Relaxed structures: RhCo3Sb12

One point defect at a time was put into RhCo3Sb12: Rh-on-Co antisite; Sb-on-Co antisite; Co-on-Sb antisite (next to 2 Co). The perfect cell has 32 atoms. Its lattice was held, and the atoms relaxed.

A neutral Rh-on-Co antisite in RhCo3Sb12 (R-3), 32-atom cell, relaxed in r2SCAN:
32
Lattice="6.4631 3.7315 -5.2466 -6.4631 3.7315 -5.2466 0 7.463 5.2466" pbc="T T T"
Rh 0 7.463 -6.558
Sb -0.993 5.48 -5.225
Sb 2.213 7.528 -5.175
Sb -1.165 9.357 -5.189
Sb 5.428 6.816 -4.329
Sb -2.15 12.494 -4.332
Rh -3.232 5.597 -3.935
Co 3.232 5.597 -3.935
Co 0 11.194 -3.935
Sb 1.036 4.379 -3.541
Sb -3.188 8.177 -3.544
Sb 2.15 9.895 -3.538
Sb 4.25 3.667 -2.695
Sb 1.165 13.032 -2.681
Sb -1.164 1.88 -2.555
Sb -5.47 5.714 -2.645
Sb 5.407 9.245 -2.562
Sb -4.243 11.26 -2.568
Sb 3.182 6.816 -1.71
Sb -1.021 10.529 -1.713
Sb -2.138 5.016 -1.642
Co 0 3.731 -1.312
Co -3.232 9.329 -1.312
Co 3.232 9.329 -1.312
Sb 2.138 2.447 -0.981
Sb -5.442 8.129 -0.911
Sb 3.281 11.841 -0.914
Sb 1.164 5.583 -0.068
Sb -2.22 7.397 -0.055
Sb 1.056 9.412 -0.061
Sb -3.275 10.48 0.921
Rh 0 7.463 1.312

A neutral Rh-on-Co antisite in RhCo3Sb12 (R-3), 32-atom cell, relaxed in PBEsol:
32
Lattice="6.4127 3.7024 -5.206 -6.4127 3.7024 -5.206 0 7.4047 5.206" pbc="T T T"
Rh 0 7.405 -6.508
Sb -0.99 5.436 -5.191
Sb -1.148 9.29 -5.152
Sb 2.195 7.458 -5.137
Sb 5.378 6.759 -4.307
Sb -2.127 12.392 -4.311
Rh -3.206 5.554 -3.905
Co 3.206 5.554 -3.905
Co 0 11.107 -3.905
Sb 1.035 4.348 -3.502
Sb -3.166 8.111 -3.508
Sb 2.127 9.823 -3.498
Sb 4.218 3.649 -2.672
Sb 1.148 12.924 -2.657
Sb -5.422 5.671 -2.618
Sb -4.209 11.163 -2.551
Sb -1.146 1.871 -2.536
Sb 5.355 9.177 -2.545
Sb 3.158 6.772 -1.709
Sb -1.021 10.44 -1.712
Sb -2.116 4.971 -1.635
Co 0 3.702 -1.302
Co -3.206 9.256 -1.302
Co 3.206 9.256 -1.302
Sb 2.116 2.434 -0.968
Sb -5.391 8.072 -0.891
Sb 3.255 11.739 -0.894
Sb 1.146 5.534 -0.067
Sb -2.204 7.349 -0.053
Sb 1.057 9.335 -0.058
Sb -3.246 10.401 0.905
Rh 0 7.405 1.302

A neutral Sb-on-Co antisite in RhCo3Sb12 (R-3), 32-atom cell, relaxed in r2SCAN:
32
Lattice="6.4631 3.7315 -5.2466 -6.4631 3.7315 -5.2466 0 7.463 5.2466" pbc="T T T"
Sb 0.8 9.569 -7.739
Rh 0 7.463 -6.558
Sb 1.008 11.949 -6.104
Sb -0.8 5.357 -5.378
Sb -1.165 9.388 -5.208
Sb 2.161 7.503 -5.117
Sb 5.402 6.834 -4.323
Sb -2.142 12.496 -4.338
Sb -3.232 5.597 -3.935
Co 3.232 5.597 -3.935
Co 0 11.194 -3.935
Sb -3.243 8.434 -3.587
Sb 1.061 4.36 -3.547
Sb 2.142 9.893 -3.532
Sb 4.302 3.692 -2.753
Sb 1.165 13.001 -2.662
Sb 5.405 9.259 -2.555
Sb -4.234 11.258 -2.59
Sb -1.119 1.839 -2.497
Sb -1.008 10.44 -1.766
Sb 3.172 6.825 -1.721
Sb -2.122 4.944 -1.395
Co 0 3.731 -1.312
Co -3.232 9.329 -1.312
Co 3.232 9.329 -1.312
Sb 2.122 2.519 -1.229
Sb 3.291 11.833 -0.902
Sb 1.119 5.623 -0.126
Sb 1.059 9.399 -0.069
Sb -2.229 7.399 -0.033
Sb -3.22 10.223 0.964
Rh 0 7.463 1.312

A neutral Sb-on-Co antisite in RhCo3Sb12 (R-3), 32-atom cell, relaxed in PBEsol:
32
Lattice="6.4127 3.7024 -5.206 -6.4127 3.7024 -5.206 0 7.4047 5.206" pbc="T T T"
Sb 0.806 9.51 -7.661
Rh 0 7.405 -6.508
Sb 1.008 11.883 -6.033
Sb -0.806 5.3 -5.354
Sb -1.151 9.319 -5.17
Sb 2.139 7.432 -5.075
Sb 5.359 6.767 -4.301
Sb -2.123 12.39 -4.314
Sb -3.206 5.554 -3.905
Co 3.206 5.554 -3.905
Co 0 11.107 -3.905
Sb -3.235 8.366 -3.559
Sb 1.054 4.34 -3.508
Sb 2.123 9.824 -3.495
Sb 4.274 3.675 -2.734
Sb -4.203 11.163 -2.567
Sb 1.151 12.895 -2.639
Sb -1.093 1.824 -2.466
Sb 5.353 9.186 -2.542
Sb -1.008 10.331 -1.776
Sb 3.148 6.782 -1.721
Sb -2.107 4.897 -1.387
Co 0 3.702 -1.302
Co -3.206 9.256 -1.302
Co 3.206 9.256 -1.302
Sb 2.107 2.508 -1.216
Sb 3.265 11.73 -0.882
Sb 1.093 5.58 -0.137
Sb 1.06 9.326 -0.061
Sb -2.21 7.349 -0.036
Sb -3.178 10.146 0.956
Rh 0 7.405 1.302

A neutral Co-on-Sb antisite (next to 2 Co) in RhCo3Sb12 (R-3), 32-atom cell, spin-polarized, relaxed in r2SCAN:
32
Lattice="6.4631 3.7315 -5.2466 -6.4631 3.7315 -5.2466 0 7.463 5.2466" pbc="T T T"
Rh -0.009 7.478 -6.561
Sb -1.06 5.512 -5.199
Sb 2.222 7.526 -5.203
Sb -1.167 9.408 -5.233
Sb -3.296 3.094 -4.339
Sb 5.445 6.831 -4.302
Co -0.007 11.222 -3.973
Co -3.234 5.612 -3.943
Co 3.222 5.598 -3.945
Sb 1.021 4.377 -3.553
Sb 2.142 9.907 -3.583
Sb -3.241 8.128 -3.528
Sb 4.234 3.677 -2.685
Sb 1.155 13.054 -2.709
Sb -1.182 1.889 -2.574
Sb -5.394 5.77 -2.631
Sb -4.255 11.265 -2.563
Sb 5.604 9.148 -2.367
Sb -2.159 5.03 -1.715
Sb 3.167 6.826 -1.729
Sb -1.038 10.557 -1.718
Co -0.009 3.735 -1.319
Co -3.268 9.333 -1.314
Co 3.24 9.327 -1.321
Sb 2.144 2.442 -0.917
Co -5.285 7.905 -0.877
Sb 3.266 11.842 -0.936
Sb 1.148 5.577 -0.068
Sb -2.276 7.39 -0.067
Sb 1.046 9.406 -0.063
Sb 4.302 8.773 0.909
Rh -0.016 7.443 1.327

A neutral Co-on-Sb antisite (next to 2 Co) in RhCo3Sb12 (R-3), 32-atom cell, spin-polarized, relaxed in PBEsol:
32
Lattice="6.4127 3.7024 -5.206 -6.4127 3.7024 -5.206 0 7.4047 5.206" pbc="T T T"
Rh -0.007 7.429 -6.51
Co 1.145 11.594 -6.057
Sb -1.063 5.472 -5.168
Sb 2.209 7.454 -5.168
Sb -1.146 9.35 -5.208
Sb -3.282 3.085 -4.318
Sb 5.395 6.772 -4.281
Co 0.027 11.142 -3.986
Co 3.197 5.545 -3.92
Co -3.209 5.578 -3.907
Sb 1.019 4.337 -3.522
Sb -3.214 8.062 -3.491
Sb 2.134 9.826 -3.537
Sb 4.205 3.657 -2.664
Sb 1.138 12.952 -2.687
Sb -1.167 1.877 -2.566
Sb -5.333 5.801 -2.536
Sb -4.23 11.153 -2.534
Sb 5.59 9.064 -2.319
Sb -2.133 4.984 -1.716
Sb 3.139 6.781 -1.736
Sb -1.051 10.458 -1.738
Co -0.008 3.699 -1.315
Co -3.282 9.229 -1.291
Co 3.22 9.248 -1.312
Sb 2.115 2.421 -0.89
Sb 3.24 11.734 -0.921
Sb 1.128 5.527 -0.072
Sb -2.259 7.333 -0.055
Sb 1.042 9.312 -0.074
Sb 4.285 8.697 0.888
Rh -0.019 7.376 1.316
